Relaxed point defects in CuCoNi14Th16N32 (I4)

Each is one defect in a periodic cell, named by the atoms that it adds and removes. Nearby atoms may have rearranged, and its site needn't be the most stable one. Unless it was free, the lattice is the bulk crystal's, which may come from another functional.

One N vacancy (CoCuN31Ni14Th16, net moment 2.3 μB), relaxed in r2SCAN:
63
Lattice="5.463 5.463 -6.8746 5.463 5.463 6.8746 5.463 -5.463 6.8746" pbc="T T T"
Co 5.467 5.464 -3.459
Ni 2.744 2.742 -3.413
N 4.238 3.998 -3.434
N 6.927 4.214 -3.405
Th 5.468 2.722 -1.702
Th 8.192 5.478 -1.693
Ni 5.455 0.018 -0.005
N 3.986 1.317 0.004
N 6.897 1.302 -0.003
N 9.762 1.514 -0.003
Ni 8.213 2.741 -0.005
N 6.744 3.999 -0.006
N 9.441 4.219 0.007
Ni 5.462 5.458 -0.017
N 6.883 6.761 -0.009
N 9.651 6.905 -0.006
Th 2.813 -0.055 1.735
Th 8.173 -0.01 1.698
Th 5.466 2.743 1.714
Th 8.175 5.481 1.7
Th 10.919 8.169 1.696
Th 10.874 2.806 1.753
N 4.2 -1.466 3.364
N 6.962 -1.226 3.427
Ni 5.47 0.011 3.435
N 9.442 1.237 3.422
N 6.69 1.501 3.439
N 12.155 1.458 3.39
Ni 8.188 2.717 3.447
N 4.215 3.962 3.443
N 6.94 4.206 3.404
N 12.416 4.229 3.443
Ni 10.932 5.475 3.441
N 9.449 6.721 3.388
N 12.156 6.964 3.441
Ni 13.641 8.197 3.433
N 3.977 1.249 3.48
N 9.656 4.002 3.503
Th 5.418 -2.681 5.102
Th 8.252 5.413 5.122
Th 8.187 0.006 5.169
Th 5.449 2.726 5.169
Th 10.932 2.735 5.194
Th 13.65 5.449 5.164
Cu 5.472 -5.449 6.875
Ni 8.23 -2.683 6.868
N 6.696 -1.574 6.864
N 9.518 -1.279 6.866
Ni 5.47 -0.028 6.869
N 6.898 1.285 6.887
N 9.616 1.423 6.861
Ni 8.195 2.736 6.869
Ni 13.649 2.729 6.872
N 12.231 4.048 6.872
N 9.56 4.102 6.865
N 14.922 4.109 6.884
N 6.873 4.185 6.875
Th 8.206 0.004 8.588
Th 10.938 2.717 8.552
Ni 8.175 -2.747 10.285
Ni 10.927 0.002 10.342
N 9.422 1.241 10.308
N 12.178 1.493 10.343
